Relaxed structures from a DFT study of Ir on Si's site paired with one Si vacancy in IrSi (Pnma)

They can include metastable forms and reference structures, such as a clean host or a free molecule. Learned potentials proposed many of the starting structures, and made any amorphous part.

A periodic cell (Ir49Si46), relaxed in r2SCAN:
95
Lattice="0 -9.7603 6.2696 0 9.7603 6.2696 -11.0834 0 -6.2696" pbc="T T T"
Si -10.103 -2.423 -2.754
Si -10.088 4.11 -2.756
Si -10.047 0.818 -2.719
Ir -8.325 -0.902 -1.887
Ir -8.332 2.612 -1.883
Ir -8.329 -4.062 -1.833
Ir -5.552 -0.904 -1.361
Ir -11.053 -7.431 -1.281
Ir -11.079 2.442 -1.297
Ir -5.556 2.731 -1.346
Si -7.372 0.845 -0.588
Si -7.293 -2.429 -0.369
Si -1.771 0.816 -0.383
Si -7.312 4.142 -0.349
Si -3.82 -0.802 0.34
Si -9.28 -7.335 0.42
Si -9.34 -4.054 0.373
Si -9.268 -0.825 0.394
Si -9.334 2.453 0.367
Si -3.74 2.508 0.351
Si -9.347 5.672 0.425
Si -3.826 -4.01 0.451
Ir -5.521 1.014 0.857
Ir -5.517 -5.782 1.179
Ir -11.059 -5.697 1.264
Ir -5.503 -2.233 1.302
Ir -11.065 0.761 1.278
Ir -0.027 0.822 1.309
Ir -11.073 4.033 1.291
Ir -5.532 3.986 1.353
Ir -8.265 0.897 1.745
Ir -8.288 -5.622 1.817
Ir -8.288 -2.51 1.811
Ir -2.862 0.743 1.85
Ir -8.313 7.284 1.847
Ir -8.316 -9.003 1.86
Ir -2.743 -2.371 1.873
Ir -8.304 4.006 1.882
Ir -2.754 4.045 1.88
Si -6.515 -3.984 2.65
Si -6.588 -7.248 2.749
Si -0.996 -4.063 2.707
Si -1.022 2.444 2.736
Si -6.493 8.876 2.669
Si -1.019 -0.785 2.773
Si -6.466 2.211 2.755
Si -6.572 5.578 2.83
Ir -5.139 -0.06 3.09
Si -4.498 -5.603 3.417
Si -10.066 -2.423 3.494
Si -4.559 -2.351 3.548
Si -10.02 0.747 3.473
Si -4.508 7.25 3.521
Si -4.6 -8.869 3.613
Si -10.064 4.029 3.586
Si -4.573 3.957 3.635
Ir -2.752 -7.3 4.436
Ir -2.765 -4.078 4.405
Ir -8.319 -3.992 4.409
Ir -2.885 -0.639 4.436
Ir -8.285 2.252 4.409
Ir -2.776 2.434 4.438
Ir -2.791 5.645 4.446
Ir -2.793 8.985 4.417
Ir -8.305 -0.841 4.455
Ir -5.541 -4.023 4.929
Ir -5.504 2.127 4.945
Ir -0.008 -4.032 4.962
Ir -0.041 -0.787 4.988
Ir -0.014 5.736 4.981
Ir -5.568 5.747 5.06
Ir -5.569 -0.891 5.421
Si -1.806 -2.39 5.818
Si -7.28 3.975 5.784
Si -1.789 7.323 5.85
Si -1.711 -5.693 5.854
Si -7.293 -2.476 5.934
Si -7.281 0.748 5.947
Si -1.762 0.847 5.924
Si -1.747 4.055 5.862
Si -3.764 -4.141 6.623
Si -3.779 2.434 6.637
Si -9.334 -0.845 6.662
Si -3.748 -0.809 6.894
Ir -0.011 -2.407 7.539
Ir -0.004 7.365 7.547
Ir -5.524 -2.716 7.605
Ir -5.54 0.915 7.638
Ir -2.763 -2.575 8.118
Ir -2.748 4.076 8.085
Ir -2.764 0.923 8.171
Si -0.997 -4.071 9.005
Si -1.06 -0.819 8.992
Si -0.957 2.415 9.026
Ir -0.02 -0.814 11.238

A periodic cell (Ir49Si46), relaxed in r2SCAN:
95
Lattice="0 -9.7603 6.2696 0 9.7603 6.2696 -11.0834 0 -6.2696" pbc="T T T"
Ir -11.029 0.801 -4.985
Si -10.067 -2.44 -2.733
Si -10.041 0.81 -2.738
Si -10.071 4.052 -2.725
Ir -8.307 -4.092 -1.878
Ir -8.32 -0.839 -1.857
Ir -8.312 2.457 -1.872
Ir -5.547 -0.884 -1.355
Ir -11.074 2.401 -1.267
Ir -5.564 2.508 -1.329
Ir -11.078 5.69 -1.291
Si -7.292 -5.682 -0.392
Si -7.309 -2.465 -0.424
Si -7.31 0.81 -0.431
Si -1.719 0.815 -0.398
Si -7.352 4.032 -0.355
Si -3.782 -0.762 0.326
Si -9.292 -7.298 0.43
Si -9.335 -4.042 0.383
Si -9.337 -0.819 0.37
Si -9.318 2.413 0.406
Si -3.812 2.351 0.358
Si -9.302 5.694 0.413
Ir -5.513 -2.334 1.185
Ir -5.559 0.745 1.203
Ir -11.068 -5.768 1.314
Ir -5.541 -5.488 1.326
Ir -11.082 0.812 1.289
Ir -5.548 3.816 1.33
Ir -11.076 4.111 1.295
Ir -8.283 -8.969 1.849
Ir -8.299 -5.616 1.84
Ir -8.296 -2.405 1.839
Ir -2.774 -2.333 1.817
Ir -8.312 0.769 1.845
Ir -2.734 0.778 1.808
Ir -8.311 4.024 1.848
Ir -8.285 7.329 1.826
Ir -2.76 3.86 1.885
Si -6.502 5.641 2.638
Si -6.533 -7.271 2.673
Si -6.56 8.942 2.737
Si -1.027 -4.041 2.758
Si -6.524 -3.918 2.825
Si -6.496 -0.792 2.798
Si -1.011 -0.795 2.758
Si -6.511 2.26 2.849
Si -1.015 2.38 2.792
Si -4.573 -8.93 3.537
Si -4.52 -5.681 3.49
Si -10.081 -2.455 3.505
Si -10.096 0.823 3.534
Si -4.556 3.92 3.533
Si -10.08 4.079 3.533
Si -4.508 7.281 3.491
Ir -4.635 -2.409 3.646
Ir -2.782 -7.305 4.413
Ir -8.306 -4.051 4.438
Ir -8.318 -0.813 4.41
Ir -8.342 2.451 4.432
Ir -2.77 5.626 4.377
Ir -2.767 8.987 4.412
Ir -2.795 -4.251 4.498
Ir -2.825 -0.708 4.458
Ir -2.793 2.514 4.496
Ir -5.53 5.635 4.917
Ir -0.002 -7.301 4.993
Ir -0.016 -4.064 4.986
Ir -11.079 -0.835 4.974
Ir -0.029 -0.782 4.972
Ir -5.55 -0.521 5.031
Ir -5.613 2.436 5.101
Ir -5.569 -4.304 5.153
Si -7.205 -2.403 5.82
Si -1.829 -2.448 5.788
Si -1.759 7.314 5.806
Si -1.741 -5.768 5.946
Si -7.34 0.829 5.892
Si -1.788 0.869 5.907
Si -1.731 4.075 5.885
Si -3.761 5.735 6.613
Si -9.301 -0.827 6.654
Si -3.748 -0.74 6.681
Si -3.792 2.466 6.718
Si -3.777 -4.172 6.792
Ir -0.019 -2.431 7.526
Ir -5.508 -2.348 7.5
Ir -5.525 0.778 7.566
Ir -0.004 7.346 7.562
Ir -2.776 -2.419 8.077
Ir -2.767 4.164 8.108
Ir -2.76 0.845 8.151
Si -1.015 -4.094 8.962
Si -1.002 -0.815 8.995
Si -1.004 2.463 8.999

A periodic cell (Ir49Si46), relaxed in r2SCAN:
95
Lattice="0 -9.7603 6.2696 0 9.7603 6.2696 -11.0834 0 -6.2696" pbc="T T T"
Ir -11.04 0.759 -4.993
Si -10.073 -2.435 -2.744
Si -10.086 0.795 -2.734
Si -10.085 4.092 -2.69
Ir -8.31 -4 -1.859
Ir -8.354 -0.819 -1.86
Ir -8.336 2.372 -1.837
Ir -5.555 -0.805 -1.357
Ir -11.08 -7.383 -1.269
Ir -5.566 2.385 -1.276
Si -7.314 -5.663 -0.431
Si -7.269 -2.4 -0.386
Si -7.296 0.774 -0.375
Si -7.371 4.008 -0.372
Si -1.802 0.692 -0.342
Si -9.311 -7.303 0.436
Si -9.326 -4.037 0.365
Si -9.362 -0.837 0.377
Si -3.764 2.313 0.41
Si -9.326 2.415 0.434
Si -9.315 5.711 0.398
Ir -11.065 -5.694 1.307
Ir -5.535 -5.641 1.255
Ir -5.501 -2.532 1.285
Ir -11.074 0.834 1.286
Ir -5.525 0.858 1.317
Ir -5.539 3.943 1.316
Ir -11.081 4.134 1.279
Ir -11.074 7.349 1.3
Ir -8.302 -2.42 1.833
Ir -8.28 7.321 1.833
Ir -8.303 -8.969 1.852
Ir -8.307 -5.617 1.857
Ir -2.735 -2.36 1.902
Ir -8.312 0.728 1.852
Ir -2.705 0.733 1.887
Ir -2.754 4.009 1.89
Ir -8.32 4.072 1.862
Si -6.596 -7.293 2.729
Si -1.061 -4.035 2.739
Si -6.483 -0.839 2.745
Si -1.007 2.389 2.719
Si -6.518 5.677 2.69
Si -6.545 8.965 2.724
Si -6.551 -4.041 2.777
Si -1.013 -0.797 2.771
Si -6.598 2.399 2.759
Si -4.527 -8.944 3.505
Si -4.517 -5.812 3.468
Si -10.071 -2.425 3.477
Si -10.078 0.791 3.518
Si -4.504 0.837 3.477
Si -4.502 7.365 3.478
Si -10.087 4.07 3.563
Si -4.554 4.083 3.567
Ir -4.615 -2.462 3.679
Ir -2.758 8.983 4.292
Ir -2.762 -7.411 4.432
Ir -8.316 -4.046 4.432
Ir -8.291 -0.829 4.413
Ir -8.331 2.424 4.435
Ir -2.779 2.44 4.415
Ir -2.768 5.859 4.438
Ir -2.817 -4.348 4.465
Ir -2.801 -0.667 4.48
Ir -0.027 -4.042 4.959
Ir -11.075 -0.835 4.962
Ir -0.046 -0.826 4.99
Ir -5.564 2.404 4.986
Ir -0.006 2.423 4.98
Ir -5.536 5.811 4.963
Ir -0.01 5.8 4.991
Ir -5.58 -4.383 5.052
Ir -5.553 -0.572 5.077
Si -1.867 -2.491 5.768
Si -7.225 -2.441 5.838
Si -1.753 4.131 5.817
Si -1.722 -5.814 5.933
Si -7.345 0.826 5.905
Si -1.743 0.879 5.909
Si -1.819 7.478 5.928
Si -9.29 -0.834 6.644
Si -3.792 2.504 6.625
Si -3.743 5.784 6.649
Si -3.817 -4.185 6.692
Si -3.722 -0.768 6.759
Ir -0.028 -2.488 7.518
Ir -5.511 -2.421 7.509
Ir -5.532 0.882 7.586
Ir -2.781 -2.561 8.046
Ir -2.747 0.97 8.097
Ir -2.765 4.114 8.076
Si -1.025 -0.827 8.935
Si -1.011 -4.074 9.02
Si -0.972 2.478 9.013

A periodic cell (Ir49Si46), relaxed in r2SCAN:
95
Lattice="0 -9.7603 6.2696 0 9.7603 6.2696 -11.0834 0 -6.2696" pbc="T T T"
Ir -11.066 0.736 -4.953
Si -10.047 -2.44 -2.769
Si -10.059 0.756 -2.7
Si -10.065 4.062 -2.733
Ir -8.365 -4.005 -1.924
Ir -8.365 -0.874 -1.925
Ir -8.324 2.408 -1.834
Ir -5.559 -0.657 -1.365
Ir -11.07 -7.304 -1.263
Ir -11.07 2.424 -1.263
Ir -5.561 2.413 -1.273
Ir -11.072 5.683 -1.275
Si -7.339 -5.581 -0.402
Si -7.339 0.7 -0.402
Si -1.728 0.809 -0.406
Si -7.341 3.992 -0.346
Si -9.274 -3.923 0.312
Si -9.274 -0.958 0.312
Si -3.782 -0.816 0.308
Si -3.771 2.381 0.4
Si -9.288 5.686 0.406
Si -9.315 -7.241 0.455
Si -9.314 2.361 0.456
Ir -5.458 -2.441 1.044
Ir -11.052 -5.601 1.294
Ir -5.543 -5.528 1.302
Ir -5.543 0.647 1.302
Ir -11.052 0.722 1.294
Ir -5.541 3.956 1.313
Ir -11.065 4.145 1.317
Ir -11.068 7.32 1.288
Ir -8.301 -5.514 1.838
Ir -2.754 -2.44 1.8
Ir -8.301 0.633 1.838
Ir -2.757 0.726 1.823
Ir -2.742 4.003 1.85
Ir -8.279 7.32 1.817
Ir -8.311 -8.906 1.852
Ir -8.315 -2.441 1.938
Ir -8.311 4.028 1.852
Si -6.59 -7.227 2.724
Si -6.59 2.347 2.722
Si -0.956 2.43 2.707
Si -6.539 5.68 2.696
Si -6.539 8.961 2.696
Si -1.033 -4.041 2.772
Si -6.524 -3.904 2.796
Si -6.524 -0.976 2.797
Si -1.033 -0.839 2.771
Si -4.515 -8.887 3.484
Si -4.524 -5.728 3.495
Si -10.065 0.818 3.536
Si -4.524 0.848 3.494
Si -4.515 4.007 3.484
Si -10.059 -2.44 3.556
Ir -4.682 -2.439 3.556
Si -10.059 4.125 3.57
Si -4.6 7.32 3.577
Ir -2.758 -7.312 4.403
Ir -2.758 2.432 4.403
Ir -8.325 2.471 4.434
Ir -2.768 5.669 4.395
Ir -2.768 8.971 4.395
Ir -2.818 -4.246 4.474
Ir -8.301 -4.138 4.461
Ir -8.301 -0.741 4.461
Ir -2.818 -0.634 4.474
Ir -5.559 5.537 4.905
Ir -0.048 -4 4.992
Ir -0.048 -0.88 4.992
Ir -11.073 -0.802 4.995
Ir -5.562 2.467 4.996
Ir -5.574 -4.33 5.101
Ir -5.575 -0.549 5.102
Si -7.258 -2.44 5.83
Si -1.882 -2.44 5.819
Si -1.736 7.32 5.817
Si -1.722 -5.739 5.919
Si -7.341 0.889 5.925
Si -1.722 0.859 5.919
Si -1.728 4.071 5.864
Si -3.782 5.695 6.578
Si -3.789 -4.121 6.728
Si -9.288 -0.805 6.676
Si -3.79 -0.758 6.729
Si -3.771 2.5 6.668
Ir -5.531 -2.44 7.519
Ir -0.033 -2.44 7.552
Ir -5.541 0.926 7.583
Ir -2.812 -2.44 8.108
Ir -2.742 0.878 8.12
Ir -2.756 4.154 8.093
Si -1.011 -4.04 9.021
Si -1.012 -0.84 9.021
Si -0.956 2.45 8.976

A periodic cell (Ir49Si46), relaxed in r2SCAN:
95
Lattice="0 -9.7603 6.2696 0 9.7603 6.2696 -11.0834 0 -6.2696" pbc="T T T"
Ir -11.075 0.67 -4.976
Si -10.043 -2.441 -2.739
Si -10.098 0.808 -2.705
Si -10.047 4.089 -2.735
Ir -8.33 -4.086 -1.859
Ir -8.331 -0.795 -1.859
Ir -8.329 2.441 -1.841
Ir -11.076 -7.38 -1.256
Ir -5.576 -0.746 -1.323
Ir -5.561 2.434 -1.277
Ir -11.076 2.5 -1.255
Si -7.324 -5.692 -0.383
Si -7.309 -2.441 -0.439
Si -1.75 0.712 -0.419
Si -7.325 0.812 -0.384
Si -7.364 4.058 -0.368
Si -3.74 -0.879 0.26
Si -9.33 -4.03 0.366
Si -9.33 -0.852 0.366
Si -3.776 2.346 0.394
Si -9.344 5.746 0.368
Si -9.322 -7.32 0.475
Si -9.323 2.439 0.475
Ir -5.492 -2.438 1.172
Ir -11.056 -5.649 1.301
Ir -5.536 -5.583 1.3
Ir -5.536 0.706 1.299
Ir -11.056 0.766 1.301
Ir -5.538 3.967 1.319
Ir -11.076 4.21 1.294
Ir -8.322 -9.027 1.85
Ir -8.285 -2.441 1.839
Ir -2.752 -2.438 1.751
Ir -2.761 0.656 1.814
Ir -2.745 3.94 1.841
Ir -8.322 4.145 1.85
Ir -8.252 7.319 1.848
Ir -8.295 -5.588 1.86
Ir -8.295 0.707 1.861
Si -6.597 -7.271 2.724
Si -6.599 2.388 2.727
Si -0.96 2.396 2.709
Si -6.524 5.668 2.702
Si -6.526 8.971 2.706
Si -6.493 -3.964 2.816
Si -1.05 -4.046 2.805
Si -6.495 -0.914 2.814
Si -1.049 -0.834 2.805
Si -4.518 -8.921 3.511
Si -4.522 -5.749 3.484
Si -10.121 -2.441 3.529
Si -10.048 0.79 3.536
Si -4.522 0.869 3.484
Si -4.518 4.039 3.512
Si -4.539 7.32 3.544
Ir -4.548 -2.443 3.617
Si -10.099 4.071 3.563
Ir -2.833 5.702 4.321
Ir -2.833 8.937 4.322
Ir -2.759 -7.34 4.405
Ir -8.303 -3.998 4.429
Ir -8.303 -0.886 4.429
Ir -8.329 2.44 4.429
Ir -2.759 2.459 4.407
Ir -2.818 -4.301 4.493
Ir -2.818 -0.581 4.491
Ir -5.575 5.626 4.946
Ir -0.021 5.633 4.939
Ir -0.035 -4.037 4.986
Ir -0.034 -0.846 4.986
Ir -5.561 2.444 4.995
Ir -5.562 -4.324 5.1
Ir -5.562 -0.561 5.095
Si -1.874 -2.441 5.79
Si -1.711 -5.792 5.929
Si -7.183 -2.442 5.867
Si -7.364 0.819 5.9
Si -1.71 0.91 5.929
Si -1.751 4.168 5.852
Si -3.74 5.76 6.53
Si -9.344 -0.867 6.638
Si -3.76 -4.145 6.744
Si -3.76 -0.737 6.739
Si -3.776 2.532 6.667
Ir -5.491 -2.437 7.537
Ir -0.015 -2.441 7.522
Ir -5.538 0.904 7.588
Ir -0.002 7.32 7.64
Ir -2.781 -2.439 8.079
Ir -2.744 0.932 8.11
Ir -2.762 4.227 8.083
Si -1.024 -4.03 8.995
Si -1.023 -0.852 8.997
Si -0.961 2.482 8.976
Ir -0.021 -0.756 11.209

A periodic cell (Ir49Si46), relaxed in r2SCAN:
95
Lattice="0 -9.7603 6.2696 0 9.7603 6.2696 -11.0834 0 -6.2696" pbc="T T T"
Ir -11.059 0.769 -4.973
Si -10.068 -2.441 -2.721
Si -10.064 0.806 -2.715
Si -10.033 4.083 -2.748
Ir -8.31 -4.053 -1.867
Ir -8.31 -0.828 -1.867
Ir -8.333 2.471 -1.855
Ir -5.546 -0.778 -1.325
Ir -5.575 2.565 -1.313
Si -7.312 -5.69 -0.424
Si -7.275 -2.441 -0.396
Si -7.312 0.808 -0.423
Si -1.745 0.821 -0.396
Si -7.36 4.093 -0.385
Si -9.322 -7.326 0.398
Si -9.306 -4.079 0.392
Si -9.306 -0.803 0.393
Si -3.806 -0.809 0.354
Si -9.322 2.444 0.397
Si -3.81 2.379 0.375
Si -9.328 5.707 0.413
Ir -5.481 -5.673 1.197
Ir -5.461 -2.441 1.203
Ir -5.481 0.79 1.198
Ir -11.064 -5.687 1.301
Ir -11.064 0.806 1.301
Ir -5.545 3.92 1.323
Ir -11.059 4.11 1.297
Ir -11.072 7.319 1.288
Ir -2.714 -2.442 1.715
Ir -8.305 -8.929 1.849
Ir -8.292 -5.75 1.803
Ir -8.319 -2.441 1.776
Ir -2.73 0.768 1.843
Ir -8.292 0.868 1.803
Ir -8.304 4.047 1.849
Ir -2.758 3.918 1.887
Ir -8.288 7.32 1.862
Si -6.522 5.647 2.707
Si -6.522 8.993 2.708
Si -6.573 -7.197 2.751
Si -1.024 -4.063 2.773
Si -1.024 -0.819 2.773
Si -6.572 2.314 2.75
Si -0.973 2.41 2.752
Si -4.586 -5.601 3.423
Si -6.664 -2.44 3.414
Si -4.586 0.718 3.423
Si -4.58 -8.86 3.539
Si -10.134 -2.441 3.48
Si -10.034 0.796 3.521
Si -4.581 3.978 3.538
Ir -4.42 -2.441 3.628
Si -10.064 4.072 3.555
Si -4.522 7.319 3.557
Ir -2.788 -7.283 4.431
Ir -8.333 2.406 4.414
Ir -2.788 2.401 4.43
Ir -2.788 5.601 4.386
Ir -2.788 9.038 4.385
Ir -2.802 -4.305 4.496
Ir -8.319 -3.941 4.455
Ir -8.32 -0.939 4.455
Ir -2.802 -0.577 4.497
Ir -5.546 5.657 4.944
Ir -0.003 -7.348 4.999
Ir -0.015 -4.064 4.987
Ir -0.015 -0.818 4.987
Ir -5.575 2.313 4.957
Ir -0.003 2.467 4.999
Ir -0.01 5.676 4.965
Ir -5.553 -4.27 5.136
Ir -5.553 -0.612 5.137
Si -1.766 7.319 5.744
Si -1.863 -2.441 5.786
Si -7.359 0.786 5.885
Si -1.745 4.058 5.873
Si -1.723 -5.777 5.963
Si -7.227 -2.44 5.974
Si -1.722 0.895 5.963
Si -3.81 2.5 6.644
Si -3.806 5.686 6.623
Si -9.328 -0.828 6.683
Si -3.775 -4.167 6.763
Si -3.774 -0.716 6.764
Ir -0.044 -2.441 7.532
Ir -5.509 -2.44 7.579
Ir -5.545 0.959 7.593
Ir -2.805 -2.442 8.092
Ir -2.73 4.111 8.113
Ir -2.758 0.962 8.157
Si -1.04 -4.078 8.976
Si -1.04 -0.804 8.976
Si -0.973 2.469 9.022
Ir -0.01 -0.797 11.234

A periodic cell (Ir49Si46), relaxed in r2SCAN:
95
Lattice="0 -9.7603 6.2696 0 9.7603 6.2696 -11.0834 0 -6.2696" pbc="T T T"
Ir -11.071 0.815 -4.984
Si -10.072 -2.484 -2.775
Si -10.072 4.097 -2.781
Si -10.075 0.794 -2.646
Ir -8.318 -4.076 -1.875
Ir -8.338 -0.92 -1.788
Ir -8.329 2.523 -1.847
Ir -5.566 -0.825 -1.304
Ir -5.559 2.396 -1.293
Ir -11.08 5.689 -1.306
Si -7.255 -5.652 -0.392
Si -7.286 -2.503 -0.369
Si -7.379 0.803 -0.419
Si -1.704 0.804 -0.437
Si -7.234 4.063 -0.366
Si -3.788 -0.768 0.335
Si -3.769 2.387 0.343
Si -9.341 -7.266 0.438
Si -9.322 -4.098 0.351
Si -9.311 2.47 0.393
Si -9.303 5.686 0.39
Si -3.766 -4.051 0.48
Si -9.316 -0.884 0.497
Ir -5.498 -5.801 1.252
Ir -11.07 -2.559 1.261
Ir -5.5 -2.335 1.253
Ir -11.066 0.848 1.299
Ir -5.568 0.807 1.263
Ir -5.501 3.849 1.313
Ir -11.073 4.075 1.253
Ir -11.053 7.316 1.268
Ir -2.735 -2.28 1.834
Ir -2.753 0.81 1.819
Ir -8.284 7.294 1.849
Ir -8.338 -8.916 1.884
Ir -8.254 -5.663 1.856
Ir -8.232 -2.581 1.888
Ir -8.342 0.847 1.877
Ir -2.77 3.869 1.925
Ir -8.286 4.077 1.855
Si -6.464 5.69 2.631
Si -6.574 -7.317 2.749
Si -1.057 -4.063 2.66
Si -6.61 -0.814 2.727
Si -0.966 2.441 2.737
Si -0.957 -0.807 2.753
Si -6.611 2.379 2.794
Si -6.628 9.002 2.778
Ir -5.97 -4.048 3.313
Si -4.53 -8.968 3.516
Si -4.496 -5.804 3.525
Si -10.067 -2.488 3.492
Si -4.512 -2.286 3.515
Si -4.531 0.817 3.485
Si -10.082 4.108 3.48
Si -4.535 7.342 3.529
Si -10.093 0.84 3.613
Si -4.522 4.044 3.604
Ir -2.911 -4.016 4.193
Ir -2.761 -7.317 4.433
Ir -8.335 -0.879 4.414
Ir -2.759 -0.801 4.427
Ir -2.773 2.352 4.422
Ir -2.791 5.771 4.425
Ir -2.767 8.934 4.4
Ir -8.218 -4.078 4.491
Ir -8.343 2.53 4.469
Ir -0.021 -7.194 4.988
Ir -0.083 -4.07 4.952
Ir -11.073 -0.897 4.966
Ir -0.004 -0.936 5.011
Ir -5.571 -0.742 4.978
Ir -5.563 2.387 4.981
Ir 0.001 2.52 4.971
Ir -5.527 5.733 4.994
Si -1.806 4.061 5.831
Si -1.87 -5.593 5.888
Si -1.832 -2.508 5.879
Si -7.246 -2.433 5.884
Si -7.378 0.824 5.861
Si -1.691 0.8 5.873
Si -1.757 7.346 5.888
Ir -3.877 -4.104 6.562
Si -3.772 -0.762 6.613
Si -3.779 2.38 6.63
Si -9.303 -0.823 6.683
Ir -0.015 -5.628 7.53
Ir -5.506 -2.23 7.557
Ir -5.563 0.817 7.551
Ir -2.766 -2.3 8.13
Ir -2.748 0.794 8.117
Ir -2.75 3.941 8.09
Si -1.107 -4.08 9.008
Si -0.951 -0.839 8.974
Si -0.982 2.454 9.014

A periodic cell (Ir49Si46), relaxed in r2SCAN:
95
Lattice="0 -9.7603 6.2696 0 9.7603 6.2696 -11.0834 0 -6.2696" pbc="T T T"
Si -10.06 0.793 -2.758
Si -10.035 -2.417 -2.747
Si -10.141 4.069 -2.712
Ir -8.309 -4.062 -1.864
Ir -8.315 -0.783 -1.891
Ir -8.334 2.487 -1.789
Ir -11.081 -7.386 -1.279
Ir -5.552 -0.656 -1.347
Ir -11.074 5.799 -1.301
Ir -5.547 2.426 -1.212
Si -7.27 -2.436 -0.455
Si -7.32 -5.699 -0.394
Si -7.325 0.825 -0.394
Si -1.757 0.774 -0.383
Si -7.345 4.03 -0.264
Si -9.327 -0.835 0.338
Si -9.34 -7.346 0.419
Si -9.294 -4.018 0.404
Si -3.81 -0.847 0.35
Si -3.774 2.385 0.44
Si -9.305 5.729 0.389
Si -9.344 2.415 0.472
Ir -5.471 -2.448 1.144
Ir -5.495 -5.705 1.275
Ir -11.055 0.729 1.288
Ir -5.539 0.685 1.313
Ir -0.005 0.758 1.287
Ir -5.545 4.071 1.328
Ir -11.05 4.157 1.275
Ir -8.308 -9.001 1.825
Ir -8.343 -5.695 1.775
Ir -8.269 -2.337 1.788
Ir -8.29 0.721 1.833
Ir -2.766 0.702 1.843
Ir -2.776 4.037 1.848
Ir -8.284 7.356 1.81
Ir -2.778 -2.477 1.854
Ir -8.324 4.1 1.882
Si -6.571 2.403 2.701
Si -1.004 2.413 2.713
Si -6.548 5.71 2.727
Si -6.506 9.068 2.66
Si -0.989 -4.042 2.775
Si -6.508 -0.962 2.814
Si -1.031 -0.826 2.775
Si -6.69 -5.856 3.39
Si -4.573 -8.824 3.457
Si -4.351 -5.787 3.467
Si -10.003 -2.426 3.486
Si -10.07 0.778 3.515
Si -4.53 0.838 3.479
Si -4.541 4.028 3.518
Ir -4.729 -2.471 3.612
Si -10.091 4.08 3.588
Si -4.587 7.355 3.551
Ir -2.746 -7.356 4.424
Ir -8.317 -0.77 4.408
Ir -8.334 2.424 4.396
Ir -2.77 2.423 4.399
Ir -2.78 5.68 4.415
Ir -2.796 8.97 4.413
Ir -8.289 -4.193 4.453
Ir -2.763 -4.241 4.476
Ir -2.842 -0.676 4.483
Ir -5.532 -4.359 4.996
Ir 0.001 -3.994 4.989
Ir -0.04 -0.813 4.976
Ir -5.562 2.406 4.964
Ir -0.002 2.361 5.001
Ir -5.546 5.631 4.95
Ir -5.602 -0.536 5.106
Si -7.243 -2.465 5.772
Si -1.853 -2.433 5.821
Si -1.703 4.076 5.823
Si -1.722 -5.763 5.913
Si -7.344 0.891 5.926
Si -1.752 0.85 5.92
Si -1.776 7.32 5.854
Si -9.308 -0.814 6.639
Si -3.782 2.498 6.646
Si -3.823 5.66 6.643
Si -3.763 -4.087 6.709
Si -3.838 -0.716 6.762
Ir -5.536 -2.453 7.502
Ir -0.024 -2.433 7.532
Ir -5.499 1.018 7.544
Ir -0.01 -5.664 7.572
Ir -0.004 7.339 7.571
Ir -2.809 -2.407 8.111
Ir -2.726 0.899 8.135
Ir -2.693 4.113 8.074
Si -1.026 -4.033 8.996
Si -1.034 -0.839 9.013
Si -0.936 2.447 8.973
Ir -0.013 -0.851 11.249

A periodic cell (Ir49Si46), relaxed in r2SCAN:
95
Lattice="0 -9.7603 6.2696 0 9.7603 6.2696 -11.0834 0 -6.2696" pbc="T T T"
Ir -11.081 0.747 -5.01
Si -10.014 -2.438 -2.762
Si -10.097 0.77 -2.768
Si -10.108 4.033 -2.697
Ir -8.308 -4.103 -1.867
Ir -8.3 -0.776 -1.893
Ir -8.361 2.403 -1.834
Ir -5.543 -0.724 -1.39
Ir -5.567 2.453 -1.254
Si -7.287 -2.435 -0.465
Si -1.793 0.808 -0.496
Si -7.324 -5.702 -0.364
Si -7.312 0.8 -0.385
Si -7.344 3.985 -0.332
Si -3.829 -0.842 0.325
Si -9.349 -7.287 0.448
Si -9.295 -4.042 0.379
Si -9.336 -0.831 0.357
Si -9.365 2.398 0.435
Si -3.714 2.496 0.421
Si -9.295 5.683 0.387
Ir -5.556 -2.436 1.187
Ir -11.041 -5.631 1.306
Ir -5.53 -5.603 1.299
Ir -11.068 -2.458 1.275
Ir -5.532 0.738 1.268
Ir -5.513 3.869 1.336
Ir -11.068 4.154 1.278
Ir -11.022 7.314 1.292
Ir -8.295 -8.931 1.847
Ir -8.293 -2.412 1.848
Ir -2.754 -2.416 1.784
Ir -2.76 0.717 1.784
Ir -8.249 7.279 1.821
Ir -8.297 -5.629 1.872
Ir -8.314 0.735 1.862
Ir -8.322 4.047 1.858
Ir -2.684 4.11 1.935
Si -6.474 8.966 2.59
Si -1.028 -0.849 2.732
Si -6.612 2.366 2.743
Si -1.019 2.425 2.681
Si -6.522 5.584 2.697
Si -6.591 -7.221 2.799
Si -6.488 -3.965 2.819
Si -1.046 -4.019 2.759
Si -6.482 -0.897 2.788
Si -4.496 -5.688 3.495
Si -10.028 -2.44 3.535
Si -4.527 0.843 3.455
Si -4.49 4.037 3.502
Si -10.085 4.114 3.539
Si -4.6 7.25 3.534
Si -4.469 -8.856 3.558
Si -10.116 0.817 3.571
Ir -8.341 -4.156 4.432
Ir -8.313 -0.742 4.445
Ir -2.822 -0.711 4.353
Ir -2.779 2.342 4.416
Ir -8.35 2.454 4.435
Ir -2.788 5.718 4.446
Ir -2.806 8.818 4.356
Ir -2.762 -7.158 4.464
Ir -2.79 -4.155 4.456
Ir -0.011 -7.244 5.008
Ir -5.628 -4.347 5.014
Ir -0.004 -4.011 4.973
Ir -0.032 -0.868 4.968
Ir -5.596 -0.572 5.006
Ir -0.035 2.348 4.981
Ir -5.572 2.462 4.97
Ir -5.564 5.562 4.953
Ir -0.007 5.721 4.993
Si -4.29 -2.508 5.255
Si -7.285 -2.464 5.795
Si -1.745 4.058 5.834
Si -1.795 -2.454 5.896
Si -7.342 0.885 5.923
Si -1.728 7.308 5.909
Si -1.781 -5.599 5.989
Si -1.792 0.735 5.952
Si -3.787 2.522 6.616
Si -3.795 5.717 6.647
Si -9.296 -0.825 6.674
Ir -3.675 -0.733 6.846
Ir -5.514 -2.574 7.529
Ir -0.004 0.773 7.586
Ir -5.505 1.056 7.605
Ir -2.736 4.121 8.102
Ir -2.742 -2.701 8.184
Ir -2.701 1.156 8.25
Si -1.081 -0.874 8.972
Si -0.921 2.522 9.035
Si -0.971 -4.057 9.061
Ir -0.022 -0.857 11.238
